Relaxed point defects in LiAlGe2P4 (I-4)

Each is one defect in a periodic cell, named by the atoms that it adds and removes. Nearby atoms may have rearranged, and its site needn't be the most stable one. Unless it was free, the lattice is the bulk crystal's, which may come from another functional.

Al in place of one Ge atom (Al17Ge31Li16P64, charge -1), relaxed in r2SCAN:
128
Lattice="0 -10.9739 -10.7254 -10.9739 0 -10.7254 10.9739 0 -10.7254" pbc="T T T"
Li -0.001 -10.971 -32.165
Al -0.002 -8.229 -29.468
P -1.359 -9.651 -28.124
Li -2.726 -8.209 -26.792
Li 2.726 -8.247 -26.792
P -4.145 -9.611 -25.484
P 1.332 -9.634 -25.474
P -1.329 -6.824 -25.474
Al 2.739 -10.96 -24.149
Ge -5.475 -8.228 -24.133
Al 0.001 -8.23 -24.128
Ge 5.483 -8.233 -24.132
Al 2.733 -5.489 -24.107
P -6.862 -9.56 -22.784
P -1.406 -9.566 -22.793
P 4.12 -9.565 -22.778
P -4.117 -6.894 -22.776
P 1.406 -6.895 -22.79
P -1.372 -4.083 -22.784
Li -0.021 -10.955 -21.462
Ge -2.751 -8.264 -21.467
Ge 2.756 -8.197 -21.466
Li 0.021 -5.503 -21.458
Ge -8.228 -8.231 -21.445
Ge 8.23 -8.229 -21.444
Li -5.489 -5.485 -21.44
P -9.565 -9.591 -20.11
P -4.094 -9.591 -20.106
P 1.421 -9.582 -20.141
P 6.904 -9.601 -20.11
P -6.9 -6.863 -20.111
P -1.42 -6.876 -20.141
P 4.099 -6.871 -20.107
P -4.073 -4.103 -20.12
P 1.413 -4.115 -20.121
P -1.411 -1.386 -20.12
Ge 2.742 -10.957 -18.782
Al -5.494 -8.235 -18.755
Al -0.002 -8.23 -18.787
Al 5.498 -8.226 -18.755
Ge -2.742 -5.499 -18.782
Ge 2.753 -5.492 -18.775
Al 0.006 -2.751 -18.772
Al 5.487 -2.743 -18.764
Ge -2.728 -0.001 -18.76
Ge 2.743 -0.003 -18.763
P -6.862 -9.639 -17.411
P -1.368 -9.637 -17.427
P 4.122 -9.639 -17.419
P -9.615 -6.808 -17.401
P -4.123 -6.816 -17.42
P 1.366 -6.823 -17.428
P 6.866 -6.818 -17.416
P -6.854 -4.157 -17.419
P -1.373 -4.159 -17.428
P 4.119 -4.154 -17.416
P -4.122 -1.33 -17.421
P 1.365 -1.348 -17.431
Ge 5.49 -10.968 -16.084
Li -2.744 -8.229 -16.088
Li 2.742 -8.228 -16.085
Ge -5.49 -5.492 -16.082
Ge 0.002 -5.486 -16.096
Ge 5.496 -5.484 -16.089
Ge 10.946 -5.477 -16.074
Li -2.746 -2.746 -16.089
Li 2.745 -2.741 -16.081
Li 8.23 -2.742 -16.078
Ge 0.032 -0.008 -16.073
Ge 5.483 -0.002 -16.087
P -4.153 -9.609 -14.759
P 1.331 -9.61 -14.758
P -6.825 -6.85 -14.755
P 4.16 -6.853 -14.76
P -1.332 -6.849 -14.759
P -9.635 -4.114 -14.762
P -4.156 -4.12 -14.759
P 1.333 -4.125 -14.757
P -6.82 -1.364 -14.76
P -1.334 -1.374 -14.763
P 6.817 -4.118 -14.75
P 4.159 -1.368 -14.749
Ge -0.001 -8.23 -13.406
Al -2.745 -5.483 -13.402
Al 2.749 -5.488 -13.405
Al 8.236 -5.499 -13.423
Ge -10.966 -2.749 -13.406
Ge -5.488 -2.741 -13.406
Ge 0 -2.737 -13.407
Ge 5.487 -2.744 -13.411
Al -8.23 -0.001 -13.401
Al -2.732 0.001 -13.384
Al 8.227 -0.001 -13.402
P -1.378 -9.562 -12.054
P -4.109 -6.898 -12.056
P 1.377 -6.897 -12.054
P -6.858 -4.069 -12.062
P -1.374 -4.075 -12.056
P 4.114 -4.077 -12.057
P -9.599 -1.408 -12.051
P -4.117 -1.415 -12.061
P 1.375 -1.402 -12.057
P 6.86 -1.411 -12.054
Li -5.487 -5.483 -10.722
Li 0 -5.485 -10.717
Ge -8.229 -2.746 -10.725
Ge -2.743 -2.739 -10.727
Ge 2.74 -2.741 -10.737
Ge 8.237 -2.747 -10.735
Li -5.488 0 -10.722
Li 5.488 0.001 -10.715
P -1.407 -6.866 -9.387
P -4.074 -4.106 -9.395
P 1.415 -4.103 -9.396
P -6.897 -1.378 -9.394
P -1.409 -1.374 -9.398
P 4.071 -1.381 -9.396
Ge -2.738 -5.478 -8.038
Ge 2.732 -5.489 -8.035
Al -0.002 -2.736 -8.049
Al 5.485 -2.743 -8.041
Ge -2.749 0.001 -8.05
P -1.363 -4.134 -6.704
P -4.118 -1.334 -6.692
P 1.373 -1.325 -6.706
Li 2.743 -2.738 -5.366
Ge -0.001 0 -5.371
P -1.328 -1.362 -4.028
